Relaxed structures from a DFT study of P on Al's site at the 1/2⟨110⟩ 60° dislocation in Al (Fm-3m)

They can include metastable forms and reference structures, such as a clean host or a free molecule. Learned potentials proposed many of the starting structures, and made any amorphous part.

The defect in the dipole's cell (Al629P), relaxed in PBEsol with the first 423 atoms held:
630
Lattice="43.3893 0 -0.7098 1.2841 27.7781 0.7352 0 0 8.5178" pbc="T T T"
Al 42.283 10.453 -0.291
Al 39.009 12.646 -0.262
Al 40.767 8.048 -0.192
Al 37.442 10.248 -0.186
Al 34.174 12.468 -0.155
Al 36.067 0.99 -0.058
Al 32.639 3.179 -0.118
Al 37.671 3.33 -0.068
Al 29.294 5.449 -0.14
Al 34.268 5.519 -0.109
Al 39.254 5.678 -0.104
Al 26.018 7.792 -0.125
Al 30.944 7.769 -0.119
Al 21.109 7.94 -0.125
Al 35.867 7.873 -0.133
Al 27.684 10.086 -0.096
Al 32.569 10.109 -0.125
Al 22.811 10.21 -0.08
Al 41.154 1.187 -0.003
Al 42.734 3.523 -0.03
Al 2.209 8.272 0.344
Al 3.698 10.674 0.251
Al 0.896 5.864 0.652
Al 2.873 1.386 0.794
Al 4.491 3.717 0.83
Al 39.265 24.295 0.781
Al 44.328 24.488 0.819
Al 40.845 26.63 0.753
Al 41.233 19.77 0.943
Al 42.745 22.14 0.854
Al 8.019 1.49 0.991
Al 42.991 15.171 1.014
Al 39.718 17.365 1.043
Al 13.153 1.408 1.09
Al 9.747 3.768 1.118
Al 6.125 5.994 1.135
Al 41.42 12.756 1.096
Al 38.171 14.949 1.142
Al 14.944 3.61 1.175
Al 21.814 5.596 1.242
Al 43.195 8.152 1.166
Al 39.868 10.345 1.187
Al 36.594 12.546 1.214
Al 35.153 3.246 1.332
Al 31.78 5.468 1.298
Al 36.758 5.592 1.316
Al 16.768 5.804 1.251
Al 41.759 5.77 1.322
Al 11.492 6.012 1.274
Al 28.48 7.762 1.299
Al 33.406 7.808 1.298
Al 23.559 7.853 1.292
Al 18.676 8.045 1.302
Al 38.322 7.954 1.264
Al 13.914 8.303 1.338
Al 25.244 10.131 1.331
Al 30.127 10.079 1.312
Al 35.008 10.167 1.269
Al 38.609 1.086 1.392
Al 40.196 3.424 1.367
Al 9.278 8.399 1.398
Al 20.391 10.314 1.353
Al 15.6 10.571 1.396
Al 17.28 12.84 1.433
Al 10.841 10.766 1.463
Al 12.485 13.056 1.479
Al 14.131 15.335 1.505
Al 9.285 15.421 1.545
Al 15.8 17.611 1.541
Al 2.543 26.828 1.519
Al 4.59 8.361 1.597
Al 6.091 10.733 1.584
Al 7.673 13.087 1.55
Al 4.438 15.35 1.617
Al 1.169 17.57 1.647
Al 6.042 17.709 1.586
Al 10.927 17.733 1.557
Al 2.744 19.945 1.594
Al 12.593 20.028 1.586
Al 7.667 20.05 1.58
Al 4.342 22.299 1.57
Al 14.298 22.302 1.631
Al 9.317 22.37 1.6
Al 5.97 24.639 1.578
Al 7.621 26.969 1.622
Al 2.851 12.971 1.67
Al 10.992 24.67 1.651
Al 12.698 26.944 1.728
Al 1.298 10.569 1.763
Al 1.9 3.621 2.147
Al 38.295 26.529 2.14
Al 0.314 1.288 2.159
Al 3.465 5.945 2.217
Al 41.802 24.394 2.223
Al 43.389 26.731 2.198
Al 5.437 1.463 2.298
Al 43.678 19.864 2.326
Al 40.24 22.048 2.268
Al 7.12 3.751 2.441
Al 43.83 12.869 2.449
Al 42.132 17.473 2.403
Al 38.805 19.665 2.425
Al 15.714 1.298 2.523
Al 10.59 1.477 2.476
Al 42.283 10.453 2.548
Al 40.58 15.061 2.495
Al 37.313 17.248 2.538
Al 17.508 3.488 2.596
Al 12.357 3.721 2.583
Al 40.767 8.048 2.648
Al 39.009 12.646 2.577
Al 35.76 14.847 2.631
Al 32.639 3.179 2.722
Al 29.294 5.449 2.7
Al 34.268 5.519 2.73
Al 19.304 5.694 2.663
Al 39.254 5.678 2.736
Al 14.176 5.92 2.684
Al 8.78 6.023 2.666
Al 26.018 7.792 2.714
Al 30.943 7.769 2.72
Al 21.109 7.94 2.714
Al 35.867 7.873 2.706
Al 16.274 8.166 2.736
Al 27.684 10.086 2.743
Al 32.569 10.109 2.714
Al 37.442 10.248 2.653
Al 34.174 12.468 2.684
Al 36.067 0.99 2.781
Al 41.154 1.187 2.837
Al 37.671 3.33 2.771
Al 42.734 3.523 2.809
Al 11.592 8.408 2.785
Al 22.811 10.21 2.76
Al 17.988 10.436 2.791
Al 13.221 10.698 2.846
Al 19.672 12.708 2.832
Al 6.946 8.365 2.88
Al 8.466 10.761 2.934
Al 14.886 12.964 2.875
Al 10.078 13.096 2.929
Al 16.541 15.235 2.907
Al 11.711 15.399 2.942
Al 5.264 13.044 3.023
Al 6.861 15.402 2.995
Al 3.602 17.651 3.031
Al 8.484 17.739 2.988
Al 13.367 17.689 2.969
Al 5.204 20.01 3.003
Al 15.051 19.967 3.008
Al 10.131 20.057 3.002
Al 1.852 22.226 2.984
Al 6.83 22.35 3.002
Al 11.806 22.353 3.037
Al 3.457 24.572 2.968
Al 8.481 24.676 3.034
Al 5.082 26.911 2.983
Al 3.698 10.674 3.091
Al 2.017 15.271 3.087
Al 13.506 24.626 3.097
Al 10.161 26.978 3.105
Al 2.209 8.272 3.184
Al 15.237 26.868 3.173
Al 0.896 5.864 3.491
Al 2.873 1.386 3.633
Al 39.265 24.295 3.62
Al 40.845 26.63 3.592
Al 4.491 3.717 3.669
Al 42.745 22.14 3.694
Al 44.328 24.488 3.658
Al 8.019 1.49 3.83
Al 41.233 19.77 3.782
Al 13.153 1.408 3.929
Al 41.42 12.756 3.935
Al 42.991 15.171 3.853
Al 39.718 17.365 3.882
Al 14.944 3.61 4.014
Al 9.747 3.768 3.958
Al 6.125 5.994 3.974
Al 43.195 8.152 4.005
Al 39.868 10.345 4.027
Al 38.171 14.949 3.981
Al 31.78 5.468 4.137
Al 21.814 5.596 4.082
Al 16.768 5.804 4.09
Al 11.492 6.012 4.114
Al 28.48 7.762 4.138
Al 33.406 7.808 4.137
Al 23.559 7.853 4.131
Al 18.676 8.045 4.142
Al 38.322 7.954 4.104
Al 35.008 10.167 4.108
Al 36.594 12.546 4.053
Al 38.609 1.086 4.231
Al 35.153 3.246 4.171
Al 40.196 3.424 4.206
Al 36.758 5.592 4.155
Al 41.759 5.77 4.161
Al 13.914 8.303 4.177
Al 9.278 8.399 4.238
Al 25.244 10.131 4.17
Al 30.127 10.079 4.152
Al 20.391 10.314 4.192
Al 15.6 10.571 4.235
Al 10.841 10.766 4.302
Al 17.28 12.84 4.272
Al 12.485 13.056 4.318
Al 14.131 15.335 4.344
Al 4.59 8.361 4.436
Al 6.091 10.733 4.423
Al 7.673 13.087 4.389
Al 9.285 15.421 4.384
Al 15.8 17.611 4.38
Al 6.042 17.709 4.425
Al 10.927 17.733 4.397
Al 2.744 19.945 4.433
Al 12.593 20.028 4.425
Al 7.667 20.05 4.419
Al 4.342 22.299 4.409
Al 9.317 22.37 4.44
Al 5.97 24.639 4.417
Al 2.543 26.828 4.358
Al 2.851 12.971 4.509
Al 4.438 15.35 4.456
Al 1.169 17.57 4.487
Al 14.298 22.302 4.47
Al 10.992 24.67 4.49
Al 7.621 26.969 4.461
Al 1.298 10.569 4.602
Al 12.698 26.944 4.567
Al 0.314 1.288 4.998
Al 1.9 3.621 4.986
Al 38.295 26.529 4.98
Al 43.389 26.731 5.037
Al 5.437 1.463 5.137
Al 3.465 5.945 5.056
Al 40.24 22.048 5.107
Al 41.802 24.394 5.062
Al 42.132 17.473 5.243
Al 43.678 19.864 5.165
Al 10.59 1.477 5.316
Al 7.12 3.751 5.281
Al 43.83 12.869 5.289
Al 40.58 15.061 5.334
Al 38.805 19.665 5.265
Al 15.714 1.298 5.362
Al 17.508 3.488 5.436
Al 12.357 3.721 5.422
Al 42.283 10.453 5.387
Al 39.009 12.646 5.417
Al 37.313 17.248 5.377
Al 29.294 5.449 5.539
Al 19.304 5.694 5.502
Al 14.176 5.92 5.523
Al 8.78 6.023 5.506
Al 35.867 7.873 5.545
Al 40.767 8.048 5.487
Al 37.442 10.248 5.493
Al 34.174 12.468 5.523
Al 35.76 14.847 5.471
Al 36.067 0.99 5.62
Al 32.639 3.179 5.561
Al 37.671 3.33 5.61
Al 42.734 3.523 5.648
Al 34.268 5.519 5.57
Al 39.254 5.678 5.575
Al 26.018 7.792 5.553
Al 30.944 7.769 5.56
Al 21.109 7.94 5.553
Al 16.274 8.166 5.576
Al 11.592 8.408 5.624
Al 27.684 10.086 5.582
Al 32.569 10.109 5.554
Al 22.811 10.21 5.599
Al 17.988 10.436 5.63
Al 41.154 1.187 5.676
Al 6.946 8.365 5.72
Al 13.221 10.698 5.685
Al 19.672 12.708 5.671
Al 14.886 12.964 5.714
Al 16.541 15.235 5.746
Al 8.466 10.761 5.773
Al 10.078 13.096 5.768
Al 6.861 15.402 5.835
Al 11.711 15.399 5.781
Al 8.484 17.739 5.827
Al 13.367 17.689 5.809
Al 5.204 20.01 5.842
Al 15.051 19.967 5.847
Al 10.131 20.057 5.841
Al 1.852 22.226 5.823
Al 6.83 22.35 5.841
Al 3.457 24.572 5.807
Al 5.082 26.911 5.823
Al 3.698 10.674 5.93
Al 5.264 13.044 5.863
Al 2.017 15.271 5.926
Al 3.602 17.651 5.871
Al 11.806 22.353 5.877
Al 13.506 24.626 5.936
Al 8.481 24.676 5.873
Al 10.161 26.978 5.945
Al 2.209 8.272 6.023
Al 15.237 26.868 6.012
Al 0.896 5.864 6.33
Al 40.845 26.63 6.432
Al 2.873 1.386 6.472
Al 4.491 3.717 6.508
Al 42.745 22.14 6.533
Al 39.265 24.295 6.459
Al 44.328 24.488 6.497
Al 41.233 19.77 6.622
Al 8.019 1.49 6.669
Al 42.991 15.171 6.692
Al 39.718 17.365 6.722
Al 13.153 1.408 6.769
Al 9.747 3.768 6.797
Al 6.125 5.994 6.814
Al 43.195 8.152 6.845
Al 41.42 12.756 6.775
Al 38.171 14.949 6.82
Al 14.944 3.61 6.853
Al 21.814 5.596 6.921
Al 16.768 5.804 6.929
Al 38.322 7.954 6.943
Al 35.008 10.167 6.948
Al 39.868 10.345 6.866
Al 36.594 12.546 6.893
Al 35.153 3.246 7.01
Al 40.196 3.424 7.046
Al 31.78 5.468 6.976
Al 36.758 5.592 6.995
Al 41.759 5.77 7
Al 11.493 6.012 6.953
Al 28.48 7.762 6.977
Al 33.406 7.808 6.976
Al 23.559 7.853 6.971
Al 18.676 8.045 6.981
Al 13.914 8.303 7.016
Al 25.244 10.131 7.01
Al 30.127 10.079 6.991
Al 20.391 10.314 7.032
Al 38.609 1.086 7.071
Al 9.278 8.399 7.077
Al 15.6 10.571 7.074
Al 10.841 10.766 7.142
Al 17.28 12.84 7.112
Al 7.673 13.087 7.228
Al 12.485 13.056 7.157
Al 14.131 15.335 7.183
Al 9.285 15.421 7.223
Al 15.8 17.611 7.219
Al 10.927 17.733 7.236
Al 4.342 22.299 7.248
Al 2.543 26.828 7.197
Al 4.59 8.361 7.275
Al 6.091 10.733 7.262
Al 2.851 12.971 7.348
Al 4.438 15.35 7.295
Al 1.169 17.57 7.326
Al 6.042 17.709 7.265
Al 2.744 19.945 7.273
Al 12.593 20.028 7.264
Al 7.667 20.05 7.258
Al 14.298 22.302 7.31
Al 9.317 22.37 7.279
Al 5.97 24.639 7.256
Al 10.992 24.67 7.33
Al 7.621 26.969 7.301
Al 1.298 10.569 7.442
Al 12.698 26.944 7.406
Al 0.314 1.288 7.838
Al 1.9 3.621 7.826
Al 38.295 26.529 7.819
Al 3.465 5.945 7.895
Al 40.24 22.048 7.947
Al 41.802 24.394 7.901
Al 43.389 26.731 7.876
Al 5.437 1.463 7.977
Al 43.678 19.864 8.005
Al 7.12 3.751 8.12
Al 43.83 12.869 8.128
Al 42.132 17.473 8.082
Al 38.805 19.665 8.104
Al 15.714 1.298 8.202
Al 10.59 1.477 8.155
Al 40.58 15.061 8.174
Al 37.313 17.248 8.217
Al 17.508 3.488 8.275
Al 12.357 3.721 8.262
Al 19.304 5.694 8.341
Al 8.78 6.023 8.345
Al 35.76 14.847 8.31
Al 14.176 5.92 8.362
Al 16.274 8.166 8.415
Al 11.592 8.408 8.464
Al 17.988 10.436 8.47
Al 13.221 10.698 8.524
Al 19.672 12.708 8.511
Al 6.946 8.365 8.559
Al 8.466 10.761 8.613
Al 14.886 12.964 8.553
Al 10.078 13.096 8.607
Al 16.541 15.235 8.586
Al 11.711 15.399 8.621
Al 13.367 17.689 8.648
Al 3.457 24.572 8.647
Al 5.264 13.044 8.702
Al 6.861 15.402 8.674
Al 3.602 17.651 8.71
Al 8.484 17.739 8.667
Al 5.204 20.01 8.681
Al 15.051 19.967 8.687
Al 10.131 20.057 8.68
Al 1.852 22.226 8.663
Al 6.83 22.35 8.681
Al 11.806 22.353 8.716
Al 8.481 24.676 8.713
Al 5.082 26.911 8.662
Al 2.017 15.271 8.766
Al 13.506 24.626 8.776
Al 10.161 26.978 8.784
Al 15.237 26.868 8.852
Al 20.834 1.051 -0.298
Al 25.919 0.856 -0.235
Al 27.618 3.146 -0.174
Al 22.587 3.268 -0.222
Al 24.314 5.515 -0.165
Al 30.988 0.848 -0.144
Al 29.324 12.401 -0.087
Al 30.932 14.734 -0.097
Al 24.48 12.485 -0.046
Al 26.123 14.761 -0.026
Al 29.323 19.419 0.053
Al 23.67 24.196 0.285
Al 32.58 21.821 0.412
Al 28.868 23.96 0.428
Al 25.468 26.394 0.41
Al 30.591 26.306 0.517
P 26.929 22.113 0.697
Al 34.163 24.116 0.664
Al 35.748 26.441 0.677
Al 37.723 21.953 0.822
Al 23.379 0.949 1.146
Al 18.278 1.173 1.111
Al 36.397 19.549 1.105
Al 28.455 0.836 1.225
Al 25.11 3.186 1.219
Al 20.056 3.37 1.184
Al 34.908 17.143 1.203
Al 33.534 0.914 1.324
Al 30.127 3.142 1.274
Al 26.806 5.464 1.269
Al 31.75 12.417 1.303
Al 33.345 14.774 1.273
Al 26.901 12.423 1.354
Al 22.072 12.583 1.391
Al 28.529 14.73 1.366
Al 23.727 14.858 1.417
Al 25.392 17.134 1.436
Al 30.129 17.062 1.358
Al 31.664 19.429 1.398
Al 18.937 15.11 1.465
Al 20.615 17.376 1.497
Al 22.313 19.641 1.544
Al 26.991 19.6 1.458
Al 17.498 19.881 1.581
Al 24.448 21.871 1.562
Al 19.307 22.127 1.629
Al 29.987 21.786 1.673
Al 21.114 24.325 1.709
Al 16.028 24.55 1.694
Al 22.909 26.514 1.793
Al 17.788 26.761 1.764
Al 31.568 24.082 1.924
Al 26.235 24.176 1.865
Al 28.042 26.321 1.871
Al 33.196 26.371 2.028
Al 35.172 21.873 2.129
Al 36.719 24.199 2.167
Al 20.833 1.055 2.544
Al 25.928 0.867 2.604
Al 22.587 3.267 2.618
Al 30.998 0.859 2.698
Al 27.623 3.147 2.666
Al 24.314 5.513 2.675
Al 30.934 14.734 2.745
Al 32.51 17.08 2.71
Al 34.012 19.455 2.684
Al 29.324 12.4 2.753
Al 24.483 12.487 2.792
Al 26.128 14.773 2.809
Al 27.751 17.106 2.806
Al 21.329 14.975 2.86
Al 23.001 17.237 2.884
Al 18.216 17.505 2.942
Al 29.297 19.449 2.878
Al 24.674 19.497 2.92
Al 19.924 19.771 2.988
Al 21.844 22.007 3.044
Al 16.797 22.225 3.056
Al 23.678 24.187 3.118
Al 18.559 24.449 3.116
Al 27.339 21.879 3.183
Al 20.347 26.638 3.195
Al 32.536 21.826 3.256
Al 28.973 24.097 3.273
Al 25.455 26.437 3.278
Al 30.629 26.343 3.361
Al 34.14 24.109 3.506
Al 35.743 26.437 3.518
Al 37.722 21.952 3.66
Al 36.398 19.547 3.946
Al 23.379 0.948 3.996
Al 18.276 1.175 3.95
Al 20.057 3.37 4.024
Al 34.909 17.144 4.043
Al 28.457 0.836 4.067
Al 30.129 3.144 4.115
Al 25.109 3.184 4.062
Al 26.804 5.464 4.11
Al 31.748 12.419 4.142
Al 33.346 14.773 4.113
Al 33.533 0.912 4.165
Al 26.901 12.422 4.192
Al 22.072 12.582 4.23
Al 28.525 14.74 4.198
Al 30.126 17.068 4.192
Al 31.642 19.438 4.239
Al 23.723 14.851 4.256
Al 18.937 15.11 4.305
Al 25.381 17.118 4.271
Al 20.615 17.375 4.335
Al 26.984 19.436 4.32
Al 22.323 19.641 4.378
Al 17.497 19.881 4.42
Al 24.494 21.88 4.403
Al 29.917 21.804 4.528
Al 19.308 22.126 4.468
Al 21.107 24.327 4.549
Al 16.028 24.55 4.532
Al 26.288 24.095 4.626
Al 22.9 26.512 4.632
Al 17.788 26.762 4.604
Al 28.043 26.334 4.731
Al 31.53 24.072 4.773
Al 33.191 26.364 4.87
Al 35.174 21.87 4.967
Al 36.723 24.2 5.004
Al 25.922 0.858 5.449
Al 20.832 1.051 5.382
Al 30.991 0.85 5.536
Al 27.62 3.145 5.505
Al 22.587 3.269 5.459
Al 24.315 5.515 5.515
Al 32.511 17.078 5.544
Al 34.009 19.452 5.518
Al 29.324 12.402 5.589
Al 24.482 12.484 5.629
Al 30.931 14.738 5.583
Al 26.127 14.767 5.651
Al 21.329 14.974 5.7
Al 27.756 17.078 5.663
Al 23 17.237 5.722
Al 29.3 19.439 5.729
Al 18.217 17.505 5.781
Al 24.675 19.492 5.763
Al 19.926 19.773 5.824
Al 21.86 22.009 5.878
Al 16.796 22.227 5.894
Al 23.688 24.19 5.944
Al 27.161 21.799 5.974
Al 18.562 24.447 5.956
Al 20.34 26.64 6.035
Al 32.54 21.827 6.092
Al 28.889 24.024 6.12
Al 25.476 26.388 6.103
Al 30.601 26.318 6.207
Al 34.147 24.108 6.345
Al 35.745 26.437 6.358
Al 37.726 21.951 6.499
Al 23.382 0.944 6.83
Al 18.277 1.174 6.791
Al 36.397 19.546 6.782
Al 28.448 0.828 6.906
Al 25.109 3.188 6.902
Al 20.055 3.37 6.863
Al 26.806 5.465 6.946
Al 34.909 17.142 6.88
Al 33.531 0.912 7.003
Al 30.127 3.141 6.955
Al 26.902 12.423 7.033
Al 31.747 12.418 6.982
Al 28.528 14.735 7.04
Al 33.345 14.772 6.951
Al 30.129 17.065 7.033
Al 22.071 12.582 7.069
Al 23.722 14.851 7.096
Al 18.936 15.11 7.144
Al 25.38 17.113 7.111
Al 31.655 19.431 7.074
Al 20.615 17.377 7.176
Al 26.985 19.42 7.198
Al 22.315 19.639 7.215
Al 24.424 21.858 7.248
Al 17.499 19.882 7.259
Al 19.314 22.126 7.306
Al 29.938 21.78 7.36
Al 21.116 24.325 7.386
Al 16.028 24.551 7.372
Al 17.788 26.761 7.443
Al 26.244 24.031 7.472
Al 22.913 26.509 7.467
Al 31.547 24.068 7.614
Al 28.024 26.293 7.57
Al 33.186 26.364 7.708
Al 35.181 21.868 7.805
Al 36.722 24.2 7.842
Al 32.513 17.077 8.386
Al 34.016 19.446 8.355
Al 21.328 14.973 8.539
Al 27.755 17.058 8.507
Al 22.999 17.232 8.565
Al 18.216 17.504 8.62
Al 24.654 19.473 8.602
Al 19.922 19.769 8.664
Al 21.839 22.002 8.72
Al 16.799 22.226 8.733
Al 18.563 24.447 8.794
Al 20.346 26.638 8.874
